Relaxed surfaces of ZrReSi (Pnma)

Miller indices refer to the conventional cell with roughly a = 6.4 Å, b = 4.1 Å, c = 7.5 Å. A slab's termination, or an adsorbate's site, needn't be the most stable one. Unless it was free, the lattice is the bulk crystal's, which may come from another functional.

A (111) slab (16 Re, 16 Si and 16 Zr atoms), relaxed in r2SCAN:
48
Lattice="7.6044 0 0 2.0098 8.4349 0 0 0 27.0202" pbc="T T F"
Si 6.296 1.495 7.871
Si 7.526 5.655 7.92
Zr 2.107 7.345 7.887
Re 6.839 8.045 8.466
Zr 4.831 5.664 8.718
Re 6.942 3.54 9.092
Re 1.965 4.717 9.07
Zr 4.19 2.495 9.263
Re 4.512 8.428 9.375
Si 1.498 2.277 9.489
Si 2.875 6.771 10.327
Zr 7.095 0.695 10.444
Zr 7.782 6.248 10.606
Si 4.403 0.218 10.834
Si 5.723 4.517 10.971
Re 7.974 3.393 11.582
Zr 3.064 4.392 11.628
Re 4.923 6.75 11.702
Re 5.288 2.352 11.918
Zr 2.276 1.275 12.222
Re 2.29 7.364 12.686
Si 7.295 1.499 13.119
Si 8.598 5.302 13.065
Zr 7.218 8.082 13.362
Zr 5.981 4.789 13.658
Si 3.895 2.937 13.901
Si 4.601 7.568 13.956
Re 3.305 5.507 14.334
Zr 1.309 3.161 14.798
Re 5.902 2.084 15.102
Re 8.276 6.121 15.318
Zr 0.521 0.044 15.392
Re 3.215 1.043 15.438
Si 7.476 8.354 16.049
Si 6.786 4.218 16.186
Zr 5.417 6.623 16.415
Zr 4.094 3.741 16.576
Si 2.72 6.1 16.693
Si 2.087 2.159 17.532
Re 1.082 4.443 17.645
Zr 6.999 1.941 17.757
Re 4.247 0.896 17.928
Re 3.629 8.154 17.95
Zr 8.368 7.206 18.302
Re 6.36 4.826 18.554
Si 4.893 2.941 19.149
Zr 3.487 5.526 19.133
Si 5.673 7.216 19.1

A (012) slab (20 Re, 20 Si and 20 Zr atoms), relaxed in r2SCAN:
60
Lattice="6.5226 0 0 0 11.0017 0 0 0 28.2707" pbc="T T F"
Re 2.578 6.204 7.84
Zr 3.46 9.004 7.824
Si 1.743 3.872 7.919
Si 4.919 6.717 8.015
Zr 2.937 1.384 8.364
Re 4.12 4.356 8.663
Zr 6.373 2.287 9.15
Si 1.361 7.953 9.057
Si 5.079 10.908 9.123
Re 1.04 10.425 9.185
Zr 0.204 5.526 9.636
Re 5.531 8.542 9.639
Re 2.317 3.608 10.438
Zr 3.415 6.556 10.404
Si 1.782 1.205 10.8
Re 4.21 1.805 10.903
Zr 3.114 9.833 10.912
Si 4.803 4.182 10.96
Re 0.918 7.857 11.52
Zr 6.222 10.683 11.737
Si 1.485 5.455 12.064
Si 5.043 8.168 12.091
Zr 0.271 2.939 12.38
Re 5.614 5.74 12.687
Re 2.295 0.834 13.217
Si 1.684 9.456 13.224
Zr 3.388 3.819 13.259
Si 4.718 1.432 13.385
Zr 3.03 7.116 13.72
Re 4.19 9.996 13.764
Re 0.928 5.117 14.507
Zr 6.292 7.997 14.55
Si 1.457 2.679 14.886
Zr 0.127 0.292 15.011
Si 4.945 5.658 15.047
Re 5.557 3.278 15.053
Re 2.352 9.373 15.583
Zr 3.532 1.173 15.89
Si 1.782 6.946 16.18
Si 4.746 9.658 16.206
Zr 2.961 4.431 16.534
Re 4.179 7.257 16.751
Si 1.541 10.932 17.31
Re 0.949 2.307 17.367
Zr 6.375 5.28 17.358
Si 5.043 2.907 17.471
Re 5.578 0.503 17.833
Zr 0.154 8.557 17.867
Re 2.269 6.571 18.632
Zr 3.466 9.587 18.634
Zr 3.111 1.824 19.121
Si 1.818 4.205 19.148
Re 4.301 4.688 19.085
Si 4.622 7.16 19.213
Re 0.859 10.757 19.608
Zr 6.198 2.728 19.907
Si 1.658 8.396 20.256
Si 5.004 0.24 20.352
Zr 0.199 6.109 20.447
Re 5.839 8.909 20.431

A (012) slab (28 Re, 28 Si and 28 Zr atoms), relaxed in r2SCAN:
84
Lattice="6.5226 0 0 0 11.0017 0 0 0 33.7713" pbc="T T F"
Si 1.729 3.701 7.855
Re 2.57 6.02 7.902
Zr 3.46 8.875 7.886
Si 4.908 6.579 8.02
Zr 2.942 1.238 8.404
Re 4.136 4.178 8.656
Si 1.358 7.812 9.106
Zr 6.405 2.126 9.183
Si 5.094 10.766 9.168
Re 1.056 10.28 9.258
Zr 0.193 5.382 9.638
Re 5.522 8.398 9.666
Re 2.306 3.506 10.375
Zr 3.432 6.416 10.425
Si 1.808 1.104 10.876
Re 4.224 1.656 10.943
Si 4.799 4.019 10.963
Zr 3.15 9.729 10.992
Re 0.951 7.711 11.573
Zr 6.243 10.533 11.782
Si 1.501 5.27 12.033
Si 5.073 8.007 12.108
Zr 0.257 2.78 12.428
Re 5.637 5.597 12.654
Re 2.294 0.684 13.306
Zr 3.388 3.631 13.258
Si 1.735 9.331 13.268
Si 4.701 1.208 13.416
Zr 3.006 6.966 13.691
Re 4.258 9.716 13.939
Re 0.936 5.033 14.468
Zr 6.345 7.884 14.565
Si 1.447 2.612 14.932
Si 4.966 5.55 14.981
Zr 0.127 0.222 15.088
Re 5.542 3.153 15.09
Re 2.26 9.293 15.662
Zr 3.496 1.094 15.938
Si 1.771 6.813 16.198
Re 4.154 7.398 16.424
Si 4.75 9.721 16.352
Zr 3.043 4.381 16.476
Re 0.892 2.158 17.348
Zr 6.304 5.175 17.295
Si 1.489 10.838 17.419
Si 5.032 2.744 17.573
Zr 0.234 8.463 17.833
Re 5.522 0.264 18.109
Re 2.281 6.403 18.681
Zr 3.389 9.335 18.683
Si 1.705 4.007 18.791
Si 4.708 6.944 18.839
Zr 3.084 1.673 19.207
Re 4.197 4.523 19.303
Re 0.996 10.843 19.833
Zr 6.268 2.591 20.081
Si 1.44 8.349 20.355
Si 4.996 0.226 20.504
Zr 0.127 5.926 20.513
Re 5.555 8.873 20.466
Re 2.376 3.96 21.118
Zr 3.518 6.776 21.343
Si 1.812 1.55 21.664
Si 4.763 4.286 21.738
Zr 2.982 10.026 21.989
Re 4.213 1.846 22.198
Si 1.538 5.538 22.808
Re 0.963 7.901 22.828
Zr 6.411 10.83 22.779
Si 5.069 8.452 22.896
Zr 0.171 3.14 23.347
Re 5.567 6.05 23.396
Re 2.261 1.159 24.106
Zr 3.454 4.175 24.133
Re 4.317 10.278 24.513
Zr 3.143 7.431 24.589
Si 1.833 9.792 24.603
Si 4.62 1.744 24.666
Re 0.874 5.379 25.115
Zr 6.203 8.319 25.367
Si 1.647 2.978 25.751
Zr 0.199 0.682 25.886
Re 5.832 3.536 25.869
Si 4.99 5.855 25.916

A (011) slab (16 Re, 16 Si and 16 Zr atoms), relaxed in r2SCAN:
48
Lattice="6.5226 0 0 0 8.671 0 0 0 28.3866" pbc="T T F"
Zr 3.451 3.228 7.859
Zr 6.333 7.563 7.859
Si 4.902 1.146 8.556
Si 4.881 5.481 8.556
Re 2.49 0.585 8.773
Re 0.771 4.921 8.773
Si 1.364 2.66 9.319
Si 1.898 6.996 9.319
Re 5.492 3.331 9.781
Re 4.292 7.666 9.781
Zr 0.239 0.605 10.552
Zr 3.023 4.94 10.552
Zr 3.405 1.783 11.023
Zr 6.378 6.118 11.023
Re 0.972 3.448 11.723
Re 2.29 7.783 11.723
Si 5.023 4.045 12.119
Si 4.761 8.381 12.119
Si 1.487 1.285 12.955
Re 5.617 1.865 12.982
Si 1.774 5.62 12.955
Re 4.167 6.2 12.982
Zr 3.073 3.371 13.899
Zr 0.189 7.707 13.899
Zr 3.45 0.012 14.487
Zr 6.334 4.347 14.487
Re 0.906 1.519 15.405
Si 5.036 2.099 15.431
Re 2.356 5.854 15.405
Si 4.748 6.434 15.431
Si 1.761 3.674 16.268
Si 1.5 8.009 16.268
Re 4.233 4.271 16.664
Re 5.551 8.606 16.664
Zr 3.117 1.601 17.363
Zr 0.144 5.936 17.363
Zr 6.284 2.778 17.835
Zr 3.5 7.114 17.835
Re 1.031 0.053 18.605
Re 2.231 4.388 18.605
Si 5.159 0.723 19.068
Si 4.625 5.059 19.068
Re 4.033 2.798 19.613
Re 5.751 7.134 19.613
Si 1.62 2.238 19.831
Si 1.641 6.573 19.831
Zr 3.071 0.156 20.528
Zr 0.19 4.491 20.528
